Relaxed structures: P63/mmc Re(10-11) on P3121 GeO2(10-10)

4 cells of Re(10-11) on 2 of GeO2(10-10), with [1-210] along [0001]; the film is strained by +2.7% and −2.3% in the plane and +0.3% along its normal. The learned potential PET-MAD placed the film on the substrate, for up to three pairs of terminations. DFT then relaxed up to 6 Å on each side of the interface, with the rest of the substrate held and the rest of the film rigid, and the same atoms of each slab alone.

The interface (Ge30O60Re48), relaxed in r2SCAN+rVV10:
138
Lattice="0 5.6507 0 -9.855 0 0 0 0 46.08" pbc="T T F"
O -6.414 0.476 6.991
O -1.487 0.476 6.991
O -5.864 3.279 6.956
O -0.936 3.279 6.956
Ge -5.712 1.817 7.893
Ge -0.784 1.817 7.893
Ge -6.486 4.616 7.879
Ge -1.559 4.616 7.879
O -8.991 1.375 8.242
O -4.063 1.375 8.242
O -8.134 4.321 8.371
O -3.207 4.321 8.371
Ge -8.94 5.577 9.257
Ge -4.013 5.577 9.257
O -6.394 2.227 9.432
O -1.467 2.227 9.432
O -5.634 4.967 9.412
O -0.706 4.967 9.412
O -8.238 0.401 10.763
O -3.311 0.401 10.763
Ge -7.2 1.804 10.914
Ge -2.273 1.804 10.914
O -8.148 3.222 11.261
O -3.22 3.222 11.261
O -6.095 1.395 12.216
O -1.168 1.395 12.216
O -5.486 4.255 12.568
O -0.559 4.255 12.568
Ge -8.755 3.767 12.802
Ge -3.827 3.767 12.802
Ge -6.291 0 13.259
Ge -1.364 0 13.259
O -7.95 5.162 13.493
O -3.022 5.162 13.493
O -8.559 2.372 13.845
O -3.632 2.372 13.845
O -5.665 0.488 14.812
O -0.737 0.488 14.812
Ge -9.591 1.884 15.164
Ge -4.664 1.884 15.164
O -5.665 3.279 15.516
O -0.737 3.279 15.516
O -8.559 1.395 16.484
O -3.632 1.395 16.484
O -7.95 4.255 16.835
O -3.022 4.255 16.835
Ge -6.291 3.767 17.07
Ge -1.364 3.767 17.07
Ge -8.755 0 17.526
Ge -3.827 0 17.526
O -5.486 5.162 17.76
O -0.559 5.162 17.76
O -6.095 2.372 18.112
O -1.168 2.372 18.112
O -8.129 0.488 19.08
O -3.201 0.488 19.08
Ge -7.128 1.884 19.431
Ge -2.2 1.884 19.431
O -8.129 3.279 19.783
O -3.201 3.279 19.783
O -6.095 1.395 20.751
O -1.168 1.395 20.751
O -5.486 4.255 21.103
O -0.559 4.255 21.103
Ge -8.755 3.767 21.337
Ge -3.827 3.767 21.337
Ge -1.357 0.01 21.797
Ge -6.292 5.646 21.782
O -7.948 5.152 22.033
O -3.012 5.169 21.999
O -8.533 2.317 22.279
O -3.669 2.411 22.431
O -5.594 0.397 23.319
O -0.752 0.544 23.353
Ge -9.382 1.755 23.686
Ge -4.675 1.82 23.727
O -5.801 3.1 24.219
O -0.193 3.242 24.338
O -8.161 1.019 24.671
O -3.718 1.405 25.103
O -2.62 4.459 25.071
Ge -1.044 4.007 25.636
Ge -6.104 3.447 25.893
Ge -3.43 0.005 26.165
O -7.673 4.224 26.192
Ge -8.351 0.34 26.293
O -0.25 5.444 26.356
O -4.988 4.656 26.53
O -6.019 2.001 26.944
O -1.171 2.918 27.043
Re -7.68 1.557 28.313
Re -2.753 2.998 28.427
Re -2.696 0.338 28.49
Re -7.638 4.301 28.489
Re -0.16 0.044 28.73
Re -4.959 1.653 28.733
Re -9.77 2.894 28.702
Re -4.949 4.464 28.742
Re -6.503 0.203 30.406
Re -6.504 3.007 30.431
Re -1.572 4.362 30.442
Re -1.571 1.63 30.488
Re -3.845 0.163 30.817
Re -8.806 1.522 30.785
Re -3.906 2.984 30.807
Re -8.807 4.371 30.809
Re -0.53 0.154 32.574
Re -5.46 1.566 32.561
Re -0.528 2.973 32.571
Re -5.465 4.409 32.569
Re -7.737 0.165 32.918
Re -2.809 1.574 32.93
Re -7.731 2.983 32.913
Re -2.8 4.392 32.922
Re -4.353 0.152 34.64
Re -9.281 1.564 34.64
Re -4.353 2.977 34.64
Re -9.281 4.39 34.64
Re -1.694 0.153 35.006
Re -6.621 1.566 35.006
Re -1.694 2.979 35.006
Re -6.621 4.391 35.006
Re -8.211 0.153 36.805
Re -3.284 1.565 36.805
Re -8.211 2.978 36.805
Re -3.284 4.391 36.805
Re -5.552 0.155 37.129
Re -0.625 1.568 37.129
Re -5.552 2.98 37.129
Re -0.625 4.393 37.129
Re -2.147 0.154 38.818
Re -7.074 1.567 38.818
Re -2.147 2.98 38.818
Re -7.074 4.392 38.818
Re -9.348 0.149 39.109
Re -4.42 1.562 39.109
Re -9.348 2.974 39.109
Re -4.42 4.387 39.109

The strained slab of P63/mmc Re(10-11) alone (Re48), relaxed in r2SCAN+rVV10:
48
Lattice="0 5.6507 0 -9.855 0 0 0 0 24" pbc="T T F"
Re -2.966 0.142 6.665
Re -7.546 1.447 6.671
Re -2.626 3.108 6.67
Re -7.905 4.394 6.663
Re -0.118 0.208 6.944
Re -5.029 1.671 6.91
Re -0.105 2.868 6.911
Re -5.041 4.336 6.949
Re -6.586 0.114 8.697
Re -1.682 1.572 8.71
Re -6.61 2.972 8.708
Re -1.657 4.428 8.701
Re -3.918 0.16 8.986
Re -8.85 1.537 8.983
Re -3.921 3.006 8.983
Re -8.845 4.382 8.985
Re -0.571 0.172 10.8
Re -5.515 1.563 10.794
Re -0.587 2.979 10.795
Re -5.498 4.371 10.798
Re -7.768 0.138 11.131
Re -2.841 1.565 11.133
Re -7.769 2.979 11.133
Re -2.841 4.405 11.132
Re -4.404 0.151 12.866
Re -9.331 1.564 12.866
Re -4.404 2.977 12.866
Re -9.331 4.39 12.866
Re -1.744 0.153 13.232
Re -6.671 1.566 13.232
Re -1.744 2.978 13.232
Re -6.671 4.391 13.232
Re -8.262 0.152 15.031
Re -3.334 1.565 15.031
Re -8.262 2.978 15.031
Re -3.334 4.391 15.031
Re -5.603 0.155 15.355
Re -0.675 1.567 15.355
Re -5.603 2.98 15.355
Re -0.675 4.393 15.355
Re -2.197 0.154 17.044
Re -7.125 1.567 17.044
Re -2.197 2.98 17.044
Re -7.125 4.392 17.044
Re -9.398 0.149 17.335
Re -4.47 1.562 17.335
Re -9.398 2.974 17.335
Re -4.47 4.387 17.335

The interface (Ge30O60Re48), relaxed in r2SCAN+rVV10:
138
Lattice="0 5.6507 0 -9.855 0 0 0 0 46.08" pbc="T T F"
O -8.572 1.756 6.707
O -3.645 1.756 6.707
O -7.975 4.441 7.112
O -3.048 4.441 7.112
Ge -8.735 0.377 7.588
Ge -3.807 0.377 7.588
Ge -6.495 4.082 7.849
Ge -1.567 4.082 7.849
O -5.455 5.41 7.961
O -0.527 5.41 7.961
O -6.064 2.586 8.541
O -1.136 2.586 8.541
O -8.028 0.457 9.265
O -3.101 0.457 9.265
Ge -7.145 1.862 9.759
Ge -2.217 1.862 9.759
O -8.128 3.269 10.124
O -3.201 3.269 10.124
O -6.102 1.383 11.069
O -1.175 1.383 11.069
O -5.481 4.265 11.426
O -0.553 4.265 11.426
Ge -8.756 3.767 11.674
Ge -3.828 3.767 11.674
Ge -6.291 0 12.124
Ge -1.364 0 12.124
O -7.95 5.162 12.359
O -3.022 5.162 12.359
O -8.559 2.372 12.71
O -3.632 2.372 12.71
O -5.665 0.488 13.678
O -0.737 0.488 13.678
Ge -9.591 1.884 14.03
Ge -4.664 1.884 14.03
O -5.665 3.279 14.381
O -0.737 3.279 14.381
O -8.559 1.395 15.349
O -3.632 1.395 15.349
O -7.95 4.255 15.701
O -3.022 4.255 15.701
Ge -6.291 3.767 15.935
Ge -1.364 3.767 15.935
Ge -8.755 0 16.392
Ge -3.827 0 16.392
O -5.486 5.162 16.626
O -0.559 5.162 16.626
O -6.095 2.372 16.978
O -1.168 2.372 16.978
O -8.129 0.488 17.945
O -3.201 0.488 17.945
Ge -7.128 1.884 18.297
Ge -2.2 1.884 18.297
O -8.129 3.279 18.649
O -3.201 3.279 18.649
O -6.095 1.395 19.616
O -1.168 1.395 19.616
O -5.486 4.255 19.968
O -0.559 4.255 19.968
Ge -8.755 3.767 20.202
Ge -3.827 3.767 20.202
Ge -6.291 0 20.659
Ge -1.364 0 20.659
O -7.95 5.162 20.893
O -3.022 5.162 20.893
O -8.559 2.372 21.245
O -3.632 2.372 21.245
O -5.694 0.508 22.213
O -0.751 0.498 22.214
Ge -9.57 1.863 22.567
Ge -4.651 1.866 22.564
O -0.669 3.311 22.878
O -5.561 3.299 23.004
O -8.466 1.282 23.799
O -3.55 1.29 23.784
Ge -1.304 3.789 24.432
O -2.97 4.276 24.443
O -7.828 4.131 24.453
Ge -6.167 3.596 24.619
Ge -8.673 5.597 24.901
Ge -3.779 0.08 25.015
O -0.484 5.164 25.133
O -1.016 2.326 25.337
O -5.925 2.023 25.36
O -5.363 5.006 25.361
O -8.152 0.496 26.498
O -3.26 0.97 26.475
Ge -6.459 1.238 26.899
Ge -1.668 1.968 26.921
O -2.302 3.799 27.376
O -7.213 2.908 27.464
Re -8.716 0.083 28.59
Re -3.803 1.307 28.631
Re -3.735 4.236 28.692
Re -8.709 2.821 28.754
Re -0.93 4.177 28.948
Re -5.785 2.89 29.009
Re -6.023 0.027 29.085
Re -1.054 1.357 29.173
Re -2.673 2.817 30.639
Re -7.607 4.239 30.626
Re -7.601 1.402 30.703
Re -2.683 5.608 30.696
Re -4.939 1.386 31.109
Re -9.841 5.618 31.143
Re -0.067 2.824 31.169
Re -4.99 4.219 31.173
Re -1.601 1.393 32.84
Re -6.539 2.817 32.823
Re -1.61 4.222 32.829
Re -6.529 5.641 32.833
Re -8.817 1.397 33.226
Re -3.868 2.808 33.2
Re -8.799 4.22 33.218
Re -3.893 5.638 33.219
Re -5.439 1.396 34.923
Re -0.512 2.809 34.923
Re -5.439 4.221 34.923
Re -0.512 5.634 34.923
Re -2.779 1.398 35.29
Re -7.707 2.81 35.29
Re -2.779 4.223 35.29
Re -7.707 5.636 35.29
Re -9.297 1.397 37.089
Re -4.37 2.81 37.089
Re -9.297 4.223 37.089
Re -4.37 5.635 37.089
Re -6.638 1.399 37.413
Re -1.711 2.812 37.413
Re -6.638 4.225 37.413
Re -1.711 5.637 37.413
Re -3.233 1.399 39.102
Re -8.16 2.812 39.102
Re -3.233 4.224 39.102
Re -8.16 5.637 39.102
Re -0.579 1.393 39.393
Re -5.506 2.806 39.393
Re -0.579 4.219 39.393
Re -5.506 5.632 39.393
